Relaxed structures: amorphous W64Cu26Hf10

A learned potential made each cell by melting and quenching, and DFT then relaxed it at 0 K.

A cell of the glass, with its volume free (26 Cu, 10 Hf and 64 W atoms), relaxed in r2SCAN:
100
Lattice="11.622 0 0 0 11.622 0 0 0 11.622" pbc="T T T"
Cu 9.605 3.996 0.029
W 11.341 8.04 0.209
W 6.693 8.63 0.231
W 5.919 6.045 0.319
W 8.788 6.494 0.348
W 4.251 10.055 0.499
W 5.023 3.316 0.62
W 11.497 5.565 0.6
Hf 1.235 2.947 0.765
Hf 2.902 5.59 0.774
W 8.862 9.191 1.5
Cu 9.402 0.099 1.643
W 7.368 4.04 1.641
Cu 6.365 10.96 1.632
W 2.002 9.821 1.67
W 0.48 0.458 1.777
Cu 7.207 1.423 1.92
W 4.365 7.898 1.973
Hf 3.648 0.904 2.094
Hf 10.109 2.502 2.112
Cu 1.348 7.343 2.125
W 7.218 6.887 2.463
W 11.157 9.762 2.538
W 10.377 7.32 2.747
W 9.435 5.033 2.81
W 5.099 5.345 2.831
W 3.113 3.655 3.046
W 0.52 4.792 3.042
Cu 6.657 9.197 3.157
W 5.574 2.879 3.44
W 4.351 10.082 3.523
W 1.081 2.152 3.645
Cu 2.839 6.14 3.605
Cu 8.219 10.967 3.617
Cu 2.408 8.46 4.009
W 8.097 2.287 4.18
W 5.917 0.38 4.294
Hf 1.66 11.002 4.358
Hf 10.468 0.47 4.455
Cu 0.571 6.865 4.642
W 8.439 7.782 4.559
W 5.133 7.465 4.657
W 10.402 3.406 4.878
Hf 7.302 5.012 4.884
Cu 10.775 8.958 4.891
W 3.603 1.419 4.955
W 1.557 4.358 5.436
W 4.33 4.672 5.488
W 10.043 5.962 5.644
Cu 6.426 9.771 5.664
Cu 8.968 9.999 5.845
W 3.791 9.519 6.04
W 2.721 6.786 6.068
W 7.792 0.568 6.16
W 5.968 2.542 6.197
W 0.915 1.781 6.259
W 1.06 8.801 6.384
Cu 8.443 3.323 6.763
W 7.074 7.343 6.754
Cu 10.049 1.587 7.044
W 11.272 10.855 7.059
Cu 3.508 2.327 7.188
W 2.329 11.382 7.171
W 11.145 4.005 7.41
Hf 5.199 0.13 7.596
W 9.65 7.97 7.567
W 6.138 4.72 7.708
W 0.367 6.476 7.698
W 4.494 6.701 7.821
Cu 8.679 5.454 7.858
Hf 2.522 4.437 8.17
Cu 5.296 9.035 8.161
Hf 7.755 9.942 8.164
W 2.58 8.532 8.388
W 7.621 1.445 8.68
W 0.422 1.853 8.806
W 11.545 8.866 9.14
Cu 3.082 1.201 9.203
W 9.906 11.605 9.211
W 5.339 2.715 9.253
W 9.606 3.084 9.314
W 7.057 7.093 9.41
Cu 1.08 11.086 9.35
Cu 3.641 10.51 9.543
W 10.206 6.136 9.809
Cu 0.435 4.188 10.006
W 4.538 5.164 10.001
W 1.622 6.642 10.036
Cu 5.965 10.275 10.043
W 7.438 4.558 10.195
W 9.134 8.745 10.332
Cu 2.947 3.09 10.534
W 4.311 7.827 10.504
Cu 1.92 9.232 10.843
W 5.161 0.898 11.05
W 7.674 2.138 11.138
W 8.125 11.158 11.112
Cu 10.645 1.554 11.258
W 2.176 0.273 11.407
W 11.028 10.57 11.459

A cell of the glass, with its volume free (26 Cu, 10 Hf and 64 W atoms), relaxed in r2SCAN:
100
Lattice="11.6437 0 0 0 11.6437 0 0 0 11.6437" pbc="T T T"
W 3.309 5.279 0.181
W 11.61 0.4 0.323
W 2.276 2.76 0.441
W 0.067 7.676 0.42
W 9.747 3.266 0.472
W 7.598 9.384 0.83
Cu 4.209 0.732 0.911
W 5.731 4.928 0.951
Cu 5.128 7.519 0.965
W 6.898 2.457 1.125
W 10.515 9.799 1.399
Cu 8.276 5.015 1.622
Cu 2.745 7.673 1.614
Hf 8.876 0.424 1.682
W 0.12 2.821 1.985
W 10.885 5.363 1.978
W 9.296 7.501 2.04
Cu 6.113 11.331 2.063
Cu 2.053 0.938 2.186
Hf 1.666 9.981 2.318
W 1.808 5.304 2.451
Hf 4.101 3.053 2.574
W 4.273 5.92 2.889
W 6.899 6.952 2.997
Cu 0.249 7.835 2.951
Hf 4.905 9.031 2.966
W 9.164 2.807 3.084
W 11.34 0.513 3.233
Cu 3.889 11.424 3.169
W 7.891 9.809 3.432
W 6.596 4.349 3.516
W 6.46 1.721 3.72
Cu 1.846 2.613 4.001
Cu 2.579 7.572 4.069
W 10.455 9.861 4.069
Hf 9.252 5.276 4.196
Cu 0.127 4.352 4.285
W 8.767 0.773 4.736
W 1.706 0.032 4.846
W 5.948 11.009 4.845
Cu 4.066 1.35 4.917
W 2.639 4.978 5.011
W 8.96 7.786 5.076
W 11.044 2.21 5.302
Cu 4.914 6.309 5.254
Hf 0.161 6.775 5.266
Cu 1.157 9.198 5.304
Cu 3.597 9.592 5.258
W 6.396 8.421 5.376
Cu 7.887 3.159 5.477
W 5.182 3.522 5.517
W 7.295 5.899 6.123
W 8.429 10.403 6.217
W 11.117 11.518 6.263
Cu 9.846 4.207 6.574
Cu 10.713 8.864 6.56
Hf 2.133 2.104 6.697
W 2.828 7.395 6.711
W 6.292 1.036 6.835
W 1.009 4.812 6.997
W 3.738 11.512 7.072
W 3.885 4.819 7.276
W 8.83 1.6 7.404
Cu 9.961 6.434 7.392
W 5.746 9.869 7.453
W 1.451 10.353 7.65
W 6.778 3.885 7.717
W 8.107 8.334 7.693
W 5.348 7.129 7.785
W 11.399 2.56 7.976
Cu 4.405 2.306 8.238
Cu 10.175 9.753 8.601
Hf 0.377 7.713 8.667
W 3.414 9.066 8.78
W 7.88 11.145 8.765
W 7.639 6.247 9.012
W 9.294 3.788 9.091
Cu 11.513 5.083 9.119
W 11.226 0.267 9.151
W 2.669 6.249 9.156
W 2.352 3.657 9.296
Cu 5.065 11.51 9.35
W 6.691 2.012 9.494
W 5.09 4.829 9.599
Hf 2.46 0.72 9.756
W 6.581 9.087 9.872
W 9.095 1.536 10.372
Cu 4.746 7.314 10.356
W 0.17 2.771 10.558
W 9.472 8.286 10.618
W 0.473 9.875 10.559
W 7.42 4.21 10.792
Cu 9.436 10.769 10.905
W 4.614 2.655 11.015
W 9.797 5.784 11.047
Cu 2.347 7.966 10.974
W 6.769 -0.001 11.262
W 0.747 5.172 11.456
Hf 4.268 9.885 11.546
W 7.347 6.849 11.625

A cell of the glass, with its volume free (26 Cu, 10 Hf and 64 W atoms), relaxed in r2SCAN:
100
Lattice="11.6268 0 0 0 11.6268 0 0 0 11.6268" pbc="T T T"
W 3.389 8.387 0.269
W 4.669 5.918 0.405
W 0.36 0.81 0.495
W 9.211 0.248 0.629
W 10.011 3.09 0.569
W 10.961 7.668 0.652
Cu 6.669 1.127 0.822
W 3.249 1.687 0.773
W 4.637 10.655 1.033
Cu 1.123 9.54 1.321
W 2.78 4.321 1.42
W 0.238 5.101 1.516
W 5.347 3.276 1.602
W 9.376 5.421 1.6
W 6.896 5.673 1.804
W 7.095 10.244 1.808
W 8.339 7.861 2.134
Cu 8.059 3.038 2.295
W 5.227 8.011 2.328
W 0.92 2.673 2.398
Hf 2.013 7.081 2.359
Hf 10.143 10.049 2.597
Cu 3.031 9.337 2.819
Hf 2.134 0.156 2.887
W 5.199 0.901 2.931
W 10.279 1.411 2.872
W 4.509 5.421 3.036
W 7.788 0.604 3.229
Cu 10.841 7.023 3.321
W 3.574 2.751 3.715
Cu 0.645 9.07 3.662
Hf 10.462 4.16 3.949
W 5.082 10.132 3.991
Cu 6.834 4.296 4.055
W 1.969 4.833 4.217
Cu 8.617 6.186 4.164
W 7.755 9.229 4.419
W 6.303 7.064 4.59
Cu 0.074 11.348 4.606
Cu 1.298 2.038 4.845
Cu 8.45 2.528 4.844
W 3.667 7.402 4.92
Cu 9.301 11.424 5.001
W 4.683 4.918 5.436
W 0.993 7.115 5.387
Hf 2.363 9.88 5.471
Cu 6.748 11.553 5.534
W 4.027 0.445 5.587
Cu 10.689 1.873 5.59
W 10.365 8.84 5.686
Hf 5.877 2.39 5.914
Cu 10.25 6.217 5.907
Cu 2.876 3.206 6.241
W 0.507 4.389 6.381
Cu 1.584 0.509 6.699
Cu 9.626 3.944 6.7
W 7.249 4.874 6.68
W 7.958 7.486 6.689
Hf 5.358 9.384 6.667
Cu 2.718 5.724 6.782
Cu 5.406 6.826 7.137
W 8.319 10.167 7.067
W 10.749 11.138 7.061
Hf 8.685 1.611 7.414
Cu 0.65 9.158 7.427
W 2.981 8.111 7.567
Cu 0.282 2.094 7.704
W 4.602 4.45 7.947
W 3.885 1.809 8.012
W 0.534 6.536 7.994
W 3.072 10.788 8.24
Hf 6.199 0.034 8.304
W 9.436 6.213 8.369
Cu 11.079 4.045 8.751
W 2.014 4.165 8.769
W 6.36 2.919 8.903
W 10.098 8.602 9.048
W 7.212 8.54 9.081
W 0.419 11.18 9.236
Cu 8.798 3.891 9.325
W 6.651 5.686 9.29
W 4.139 6.786 9.53
W 9.069 11.017 9.452
W 2.099 1.533 9.769
W 4.607 9.524 9.822
Hf 1.344 8.491 9.94
W 10.732 1.788 10.019
W 8.002 1.581 10.349
W 4.763 0.861 10.454
W 4.16 3.697 10.519
W 11.031 5.794 10.537
Cu 6.775 10.752 10.866
W 8.55 6.595 10.982
W 2.066 6.038 11.084
W 1.074 3.368 11.244
W 2.377 10.886 11.159
Cu 11.125 10.134 11.313
W 7.202 3.924 11.459
W 6.274 8.143 11.52
W 8.827 9.228 11.512

A cell of the glass, with its volume free (26 Cu, 10 Hf and 64 W atoms), relaxed in r2SCAN:
100
Lattice="11.6288 0 0 0 11.6288 0 0 0 11.6288" pbc="T T T"
W 2.139 0.579 0.139
W 11.588 2.842 0.062
W 4.634 2.026 0.22
W 6.84 3.309 0.182
Cu 5.025 7.161 0.431
W 8.851 10.385 0.508
W 8.855 1.588 0.716
W 9.2 4.327 0.794
Hf 9.687 7.333 0.751
W 2.455 3.455 0.862
W 2.677 6.022 1.012
W 0.101 5.219 1.148
W 11.004 0.231 1.178
Cu 0.86 8.074 1.207
W 6.48 0.214 1.427
Cu 7.181 8.007 1.379
Cu 5.27 9.359 1.506
Cu 1.249 10.259 1.801
Cu 4.896 4.34 1.906
W 7.269 5.448 2.097
W 3.659 11.134 2.183
Cu 10.472 9.385 2.282
Cu 3.068 8.377 2.388
W 1.539 1.213 2.603
W 4.184 1.851 2.738
W 10.422 2.479 2.717
W 7.41 2.744 2.775
Cu 8.78 0.239 3.042
W 0.944 3.783 3.157
W 8.682 7.428 3.337
W 9.8 4.976 3.389
Cu 3.116 5.11 3.438
Hf 5.37 6.897 3.391
Hf 0.166 7.244 3.423
W 7.193 9.793 3.371
Cu 11.261 11.197 3.611
W 6.194 0.512 4.003
W 4.65 9.502 4.208
W 1.794 9.915 4.274
Hf 5.348 3.486 4.463
Cu 9.97 9.207 4.699
W 2.785 7.463 4.809
Cu 10.078 1.084 4.924
Cu 0.688 1.526 4.905
Cu 2.553 3.089 4.98
W 7.664 5.131 4.958
Hf 3.456 0.557 5.09
W 8.164 2.636 5.298
W 1.011 5.521 5.318
W 7.475 8.206 5.437
W 9.928 6.574 5.726
W 10.876 3.6 5.884
W 3.874 5.244 5.951
Cu 11.343 10.837 5.979
Hf 8.263 11.133 6.075
W 0.501 8.271 6.193
Cu 5.883 1.332 6.406
W 5.492 10.344 6.4
W 4.989 7.601 6.499
W 2.878 9.739 6.684
Cu 3.83 2.593 7.013
W 6.242 3.929 7.023
Cu 7.382 6.334 7.179
Hf 1.374 1.041 7.333
W 1.797 4.111 7.332
W 9.762 8.682 7.318
W 10.117 1.437 7.479
W 9.088 4.339 7.568
W 2.583 6.848 7.575
Cu 3.971 0.315 7.956
W 11.446 6.132 7.995
W 7.248 8.904 7.952
W 7.682 1.796 8.124
Cu 11.438 10.565 8.287
W 4.142 4.793 8.587
Cu 6.289 11.236 8.571
W 11.509 3.308 8.751
W 1.369 8.678 8.864
W 4.317 9.269 8.867
W 5.697 6.903 9.143
W 5.245 2.39 9.234
Cu 8.446 6.747 9.175
Hf 9.04 11.037 9.293
W 7.136 4.496 9.399
Cu 2.146 11.048 9.374
W 2.513 2.329 9.697
W 10.02 8.447 9.893
W 11.585 0.888 9.951
W 9.205 2.727 9.97
Cu 3.289 6.948 10.097
W 1.7 4.802 10.17
W 10.311 5.265 10.226
W 4.489 11.409 10.568
W 7.02 0.791 10.661
W 0.619 7.081 10.669
Hf 6.665 9.298 10.723
W 4.653 4.777 11.043
W 0.092 10.06 10.977
Cu 7.269 6.213 11.285
Hf 2.934 9.154 11.449

A cell of the glass, with its volume free (26 Cu, 10 Hf and 64 W atoms), relaxed in r2SCAN:
100
Lattice="11.622 0 0 0 11.622 0 0 0 11.622" pbc="T T T"
W 3.152 8.109 0.205
W 6.866 4.697 0.562
Cu 3.824 10.854 0.641
Hf 10.746 0.052 0.71
W 3.59 1.985 0.681
W 9.142 2.678 0.66
Cu 9.928 7.417 0.735
Hf 0.865 6.833 1.143
W 6.455 2.234 1.26
W 8.032 9.467 1.418
W 1.543 10.013 1.399
Cu 4.541 4.281 1.538
W 5.567 6.959 1.475
Cu 1.423 1.036 1.791
Cu 5.858 11.381 1.857
W 10.552 4.912 1.987
W 2.054 3.717 2.153
W 8.115 6.436 2.288
W 8.707 0.621 2.418
W 4.291 9.103 2.398
W 10.51 9.345 2.416
W 3.36 6.411 2.554
W 11.072 2.392 2.743
Cu 4.385 2.209 3.075
W 8.546 3.449 3.117
W 6.071 4.431 3.53
W 1.589 8.505 3.513
Cu 6.52 9.769 3.514
Hf 2.925 11.471 3.535
W 10.679 6.976 3.624
W 11.499 11.438 3.734
W 6.794 1.417 3.856
W 1.351 5.546 3.863
Cu 3.558 4.174 4.23
W 5.848 7.165 4.251
W 8.31 8.229 4.382
W 1.217 2.788 4.646
Cu 5.22 11.337 4.61
W 8.18 5.466 4.749
W 8.773 10.868 4.665
W 9.683 1.857 4.984
W 3.922 8.884 4.951
Cu 3.561 6.343 5.133
W 10.868 4.663 5.161
W 10.838 9.176 5.154
Cu 7.342 3.037 5.645
Cu 1.543 10.025 5.636
Cu 1.712 0.701 5.826
Hf 4.508 2.307 5.792
W 1.062 7.207 5.933
W 6.331 9.422 6.223
W 5.701 4.821 6.297
W 9.87 7.005 6.317
W 7.259 0.474 6.386
W 2.13 4.727 6.554
Hf 10.918 11.597 6.731
W 7.228 6.982 6.765
Hf 3.923 11.02 6.757
W 11.363 2.924 6.982
W 8.768 4.555 7.19
W 8.751 9.427 7.238
Hf 4.495 7.145 7.432
Cu 2.358 2.182 7.486
Cu 8.903 2.069 7.587
Cu 2.311 8.873 7.555
W 11.415 5.742 7.899
W 11.222 8.887 7.916
W 6.161 2.431 8.004
Cu 1.708 11.136 8.268
W 3.991 4.397 8.433
Cu 4.116 0.979 8.642
W 6.499 10.93 8.816
W 8.926 11.528 8.812
W 1.322 4.039 9.022
W 9.041 6.882 8.953
W 6.633 8.219 9.006
Cu 0.541 1.527 9.116
W 6.88 5.225 9.098
W 10.157 3.778 9.238
Hf 2.153 6.809 9.292
Hf 3.993 9.621 9.509
Cu 11.263 10.898 9.663
Cu 2.826 2.382 9.979
W 7.643 2.54 10.069
Cu 11.202 7.548 10.08
Cu 1.431 9.291 10.125
Cu 10.1 1.467 10.27
W 8.837 9.399 10.275
W 4.868 6.562 10.432
W 5.148 3.515 10.603
W 5.329 0.631 10.817
Cu 0.073 5.376 10.787
W 1.933 0.145 10.925
W 9.209 5.088 11.241
W 2.822 4.826 11.295
W 7.525 7.254 11.348
W 7.827 0.122 11.443
W 5.944 9.487 11.447
Hf 0.467 2.896 11.585
Cu 11.185 9.284 11.56
